Relaxed structures from a DFT study of Tl at the Σ7 (321)[-111] symmetric tilt grain boundary in fcc Au

They can include metastable forms and reference structures, such as a clean host or a free molecule. Learned potentials proposed many of the starting structures, and made any amorphous part.

A slab (Au131Tl), relaxed in r2SCAN with the first 18 atoms held:
132
Lattice="9.5251 -4.4549 0 2.3813 8.9099 0 0 0 36.47" pbc="T T F"
Au 7.639 -0.264 16.785
Au 5.258 4.191 16.785
Au 2.877 8.646 16.785
Au 10.143 -1.607 17.227
Au 7.762 2.848 17.227
Au 5.381 7.303 17.227
Au 2.788 1.154 17.635
Au 9.932 1.154 17.635
Au 7.551 5.609 17.635
Au 8.763 -3.309 18.842
Au 6.381 1.146 18.842
Au 4 5.601 18.842
Au 6.585 -1.618 19.24
Au 4.204 2.837 19.24
Au 11.348 2.837 19.24
Au 4.077 -0.269 19.674
Au 1.695 4.186 19.674
Au 8.839 4.186 19.674
Au 7.937 -1.021 6.511
Au 5.556 3.433 6.512
Au 3.175 7.887 6.51
Au 0.696 1.773 6.871
Au 7.841 1.773 6.867
Au 5.46 6.229 6.867
Au 3.112 0.193 7.269
Au 10.256 0.194 7.268
Au 7.876 4.649 7.264
Au 5.438 -1.439 7.708
Au 3.057 3.016 7.708
Au 10.201 3.016 7.706
Au 7.75 -3.099 8.351
Au 5.369 1.355 8.351
Au 2.987 5.811 8.35
Au 0.567 -0.117 9.108
Au 7.711 -0.117 9.111
Au 5.33 4.339 9.11
Au 10.11 -1.692 9.566
Au 7.73 2.763 9.563
Au 5.349 7.218 9.564
Au 2.98 1.173 10.07
Au 10.123 1.173 10.07
Au 7.742 5.628 10.069
Au 5.323 -0.445 10.628
Au 2.941 4.01 10.627
Au 10.085 4.01 10.627
Au 7.729 -2.054 11.2
Au 5.349 2.401 11.198
Au 2.966 6.856 11.197
Au 0.593 0.825 11.779
Au 7.737 0.825 11.781
Au 5.356 5.279 11.78
Au 2.966 -0.771 12.299
Au 10.11 -0.771 12.301
Au 7.728 3.685 12.299
Au 5.346 -2.348 12.824
Au 2.965 2.107 12.823
Au 10.109 2.107 12.825
Au 5.36 0.518 13.396
Au 2.979 4.972 13.395
Au 10.123 4.972 13.395
Au 7.733 -1.108 13.972
Au 5.353 3.348 13.971
Au 2.97 7.803 13.969
Au 0.578 1.744 14.545
Au 7.722 1.745 14.545
Au 5.341 6.2 14.544
Au 2.965 0.195 14.989
Au 10.11 0.196 14.991
Au 7.729 4.651 14.991
Au 5.342 -1.37 15.585
Au 2.962 3.084 15.583
Au 10.106 3.085 15.585
Au 7.713 -3.044 16.236
Au 5.33 1.412 16.236
Au 2.95 5.867 16.236
Au 8.912 1.408 20.25
Au 6.535 5.867 20.25
Au 1.77 1.411 20.251
Au 8.925 -1.376 20.892
Au 6.543 3.082 20.883
Au 4.161 7.537 20.884
Au 6.547 0.185 21.484
Au 4.161 4.635 21.478
Au 11.306 4.641 21.483
Au 6.542 -2.717 21.925
Au 4.16 1.735 21.924
Au 1.774 6.191 21.916
Au 4.163 -1.11 22.502
Au 1.786 3.345 22.504
Au 8.927 3.34 22.499
Au 1.792 0.51 23.078
Au 8.942 0.506 23.088
Au 6.552 4.961 23.075
Au 6.541 2.097 23.648
Au 4.149 6.541 23.636
Au 8.923 -2.357 23.657
Au 6.544 -0.779 24.173
Au 4.156 3.672 24.173
Au 11.3 3.667 24.165
Au 4.17 0.817 24.69
Au 1.79 5.259 24.71
Au 8.924 5.268 24.682
Au 1.772 2.397 25.288
Au 8.917 2.388 25.274
Au 6.528 6.838 25.265
Au 1.747 -0.457 25.827
Au 6.507 3.998 25.848
Au 8.929 -0.452 25.863
Au 8.935 -3.306 26.402
Au 6.562 1.159 26.416
Au 4.16 5.623 26.405
Au 6.537 -1.694 26.884
Au 4.162 2.744 26.895
Au 11.307 2.748 26.888
Au 4.132 -0.143 27.345
Au 8.903 4.342 27.352
Au 1.795 4.279 27.489
Au 1.851 1.418 28.148
Au 8.999 1.364 28.117
Au 6.56 5.798 28.138
Au 9.058 -1.44 28.721
Au 6.685 3.028 28.78
Au 4.305 7.493 28.765
Au 4.217 4.582 29.149
Au 9.142 -4.219 29.227
Au 6.775 0.185 29.222
Au 6.696 -2.676 29.585
Au 4.348 1.762 29.559
Au 1.955 6.269 29.572
Au 4.436 -1.009 29.947
Au 9.206 3.448 29.948
Tl 1.869 3.337 30.673

A slab (Au131Tl), relaxed in r2SCAN with the first 18 atoms held:
132
Lattice="9.5251 -4.4549 0 2.3813 8.9099 0 0 0 36.47" pbc="T T F"
Au 7.639 -0.264 16.785
Au 5.258 4.191 16.785
Au 2.877 8.646 16.785
Au 10.143 -1.607 17.227
Au 7.762 2.848 17.227
Au 5.381 7.303 17.227
Au 2.788 1.154 17.635
Au 9.932 1.154 17.635
Au 7.551 5.609 17.635
Au 8.763 -3.309 18.842
Au 6.381 1.146 18.842
Au 4 5.601 18.842
Au 6.585 -1.618 19.24
Au 4.204 2.837 19.24
Au 11.348 2.837 19.24
Au 4.077 -0.269 19.674
Au 1.695 4.186 19.674
Au 8.839 4.186 19.674
Au 7.937 -1.031 6.51
Au 5.556 3.426 6.511
Au 3.175 7.881 6.512
Au 0.696 1.766 6.866
Au 7.839 1.766 6.869
Au 5.459 6.221 6.867
Au 3.113 0.187 7.264
Au 10.255 0.185 7.271
Au 7.876 4.641 7.265
Au 5.438 -1.446 7.705
Au 3.057 3.008 7.705
Au 10.201 3.008 7.708
Au 7.75 -3.107 8.35
Au 5.369 1.348 8.351
Au 2.988 5.803 8.35
Au 0.568 -0.122 9.11
Au 7.712 -0.123 9.109
Au 5.33 4.332 9.11
Au 10.112 -1.699 9.565
Au 7.73 2.757 9.565
Au 5.35 7.212 9.563
Au 2.981 1.167 10.07
Au 10.124 1.167 10.071
Au 7.743 5.621 10.068
Au 5.323 -0.451 10.627
Au 2.942 4.004 10.628
Au 10.085 4.005 10.627
Au 7.73 -2.059 11.197
Au 5.349 2.396 11.198
Au 2.967 6.851 11.198
Au 0.593 0.82 11.78
Au 7.737 0.82 11.78
Au 5.357 5.276 11.78
Au 2.967 -0.775 12.3
Au 10.111 -0.775 12.3
Au 7.729 3.68 12.301
Au 5.347 -2.352 12.823
Au 2.965 2.103 12.824
Au 10.109 2.103 12.824
Au 5.36 0.513 13.396
Au 2.98 4.968 13.395
Au 10.123 4.969 13.395
Au 7.734 -1.111 13.97
Au 5.354 3.344 13.971
Au 2.972 7.799 13.97
Au 0.579 1.742 14.544
Au 7.722 1.74 14.546
Au 5.341 6.196 14.545
Au 2.966 0.193 14.991
Au 10.112 0.194 14.99
Au 7.73 4.649 14.991
Au 5.344 -1.372 15.585
Au 2.962 3.083 15.584
Au 10.107 3.082 15.583
Au 7.713 -3.044 16.237
Au 5.331 1.412 16.238
Au 2.95 5.865 16.236
Au 1.768 1.409 20.246
Au 6.533 5.865 20.246
Au 8.917 1.411 20.251
Au 8.924 -1.371 20.887
Au 6.543 3.084 20.885
Au 4.16 7.535 20.89
Au 6.547 0.19 21.479
Au 4.161 4.646 21.482
Au 11.303 4.643 21.479
Au 6.542 -2.713 21.926
Au 4.158 1.745 21.92
Au 1.779 6.197 21.928
Au 4.165 -1.11 22.494
Au 1.785 3.347 22.501
Au 8.933 3.347 22.498
Au 1.785 0.512 23.071
Au 8.941 0.515 23.087
Au 6.554 4.97 23.074
Au 8.923 -2.352 23.647
Au 6.544 2.108 23.641
Au 4.153 6.557 23.661
Au 6.542 -0.773 24.166
Au 4.157 3.691 24.175
Au 11.305 3.677 24.183
Au 4.157 0.826 24.665
Au 1.786 5.284 24.706
Au 8.932 5.274 24.688
Au 1.775 2.401 25.272
Au 8.948 2.402 25.279
Au 6.532 6.849 25.264
Au 1.74 -0.453 25.848
Au 6.522 4.008 25.843
Au 8.906 -0.443 25.856
Au 8.939 -3.285 26.396
Au 6.565 1.179 26.372
Au 4.156 5.624 26.429
Au 6.549 -1.687 26.888
Au 4.154 2.758 26.891
Au 11.318 2.742 27.025
Au 4.164 -0.105 27.32
Au 8.93 4.344 27.361
Au 1.764 4.362 27.395
Au 1.822 1.349 28.096
Au 8.992 1.405 28.134
Au 6.578 5.821 28.1
Au 6.687 3.004 28.736
Au 9.066 -1.357 28.788
Au 4.175 7.435 28.757
Au 9.068 -4.182 29.194
Au 6.704 0.204 29.185
Au 4.358 4.613 29.183
Au 6.68 -2.615 29.586
Au 4.326 1.764 29.589
Au 4.329 -1.01 29.913
Au 2.052 3.378 29.974
Au 9.132 3.514 29.982
Tl 1.961 6.27 30.498

A slab (Au132Tl), relaxed in r2SCAN with the first 18 atoms held:
133
Lattice="9.5251 -4.4549 0 2.3813 8.9099 0 0 0 36.47" pbc="T T F"
Au 7.639 -0.264 16.785
Au 5.258 4.191 16.785
Au 2.877 8.646 16.785
Au 10.143 -1.607 17.227
Au 7.762 2.848 17.227
Au 5.381 7.303 17.227
Au 2.788 1.154 17.635
Au 9.932 1.154 17.635
Au 7.551 5.609 17.635
Au 8.763 -3.309 18.842
Au 6.381 1.146 18.842
Au 4 5.601 18.842
Au 6.585 -1.618 19.24
Au 4.204 2.837 19.24
Au 11.348 2.837 19.24
Au 4.077 -0.269 19.674
Au 1.695 4.186 19.674
Au 8.839 4.186 19.674
Au 7.93 -1.026 6.513
Au 5.548 3.429 6.513
Au 3.167 7.883 6.512
Au 0.689 1.768 6.87
Au 7.832 1.77 6.869
Au 5.452 6.224 6.869
Au 3.105 0.189 7.268
Au 10.248 0.189 7.27
Au 7.867 4.644 7.268
Au 5.431 -1.444 7.708
Au 3.05 3.011 7.709
Au 10.193 3.011 7.708
Au 7.743 -3.104 8.351
Au 5.362 1.351 8.351
Au 2.981 5.806 8.352
Au 0.561 -0.121 9.11
Au 7.705 -0.12 9.11
Au 5.324 4.335 9.111
Au 10.106 -1.696 9.565
Au 7.725 2.76 9.565
Au 5.343 7.214 9.565
Au 2.974 1.169 10.07
Au 10.118 1.17 10.071
Au 7.737 5.624 10.07
Au 5.317 -0.448 10.628
Au 2.936 4.006 10.629
Au 10.08 4.007 10.629
Au 7.725 -2.057 11.198
Au 5.344 2.398 11.199
Au 2.962 6.853 11.199
Au 0.589 0.822 11.78
Au 7.732 0.822 11.78
Au 5.351 5.277 11.782
Au 2.962 -0.774 12.301
Au 10.106 -0.773 12.3
Au 7.725 3.682 12.3
Au 5.342 -2.351 12.825
Au 2.961 2.104 12.824
Au 10.105 2.104 12.825
Au 5.357 0.515 13.396
Au 2.975 4.97 13.395
Au 10.119 4.971 13.396
Au 7.731 -1.109 13.971
Au 5.349 3.346 13.972
Au 2.968 7.801 13.972
Au 0.576 1.743 14.545
Au 7.719 1.743 14.545
Au 5.338 6.197 14.547
Au 2.964 0.195 14.99
Au 10.107 0.194 14.99
Au 7.727 4.65 14.991
Au 5.342 -1.371 15.585
Au 2.961 3.084 15.584
Au 10.104 3.084 15.584
Au 7.712 -3.044 16.237
Au 5.33 1.412 16.236
Au 2.948 5.866 16.237
Au 1.772 1.409 20.248
Au 8.913 1.412 20.247
Au 6.534 5.866 20.249
Au 8.924 -1.372 20.884
Au 6.542 3.082 20.887
Au 4.163 7.535 20.89
Au 6.541 0.187 21.481
Au 4.166 4.64 21.481
Au 11.308 4.641 21.479
Au 6.541 -2.715 21.922
Au 4.161 1.738 21.928
Au 1.782 6.195 21.921
Au 4.166 -1.111 22.504
Au 1.789 3.343 22.496
Au 8.929 3.347 22.498
Au 1.795 0.513 23.079
Au 8.935 0.516 23.068
Au 6.557 4.967 23.084
Au 8.924 -2.353 23.64
Au 6.541 2.102 23.651
Au 4.165 6.55 23.653
Au 6.538 -0.78 24.173
Au 4.162 3.675 24.176
Au 11.307 3.676 24.168
Au 4.169 0.816 24.699
Au 1.788 5.271 24.68
Au 8.93 5.275 24.687
Au 1.78 2.397 25.278
Au 8.92 2.403 25.269
Au 6.544 6.846 25.287
Au 1.758 -0.459 25.843
Au 8.901 -0.438 25.818
Au 6.512 4.003 25.856
Au 8.933 -3.305 26.387
Au 6.547 1.164 26.405
Au 4.174 5.621 26.413
Au 6.535 -1.7 26.921
Au 4.162 2.751 26.916
Au 11.305 2.755 26.903
Au 4.141 -0.127 27.375
Au 1.778 4.345 27.368
Au 8.902 4.353 27.369
Au 1.805 1.349 28.106
Au 8.938 1.408 28.095
Au 6.572 5.809 28.148
Au 8.997 -1.4 28.607
Au 6.626 3.028 28.787
Au 4.267 7.456 28.794
Au 6.705 0.219 29.23
Au 4.284 4.632 29.209
Au 11.474 4.62 29.217
Au 4.264 1.775 29.621
Au 1.886 6.209 29.609
Au 6.681 -2.657 29.686
Au 4.392 -1.017 29.979
Au 1.951 3.413 30.007
Au 9.133 3.454 29.974
Tl 9.174 -2.246 31.479
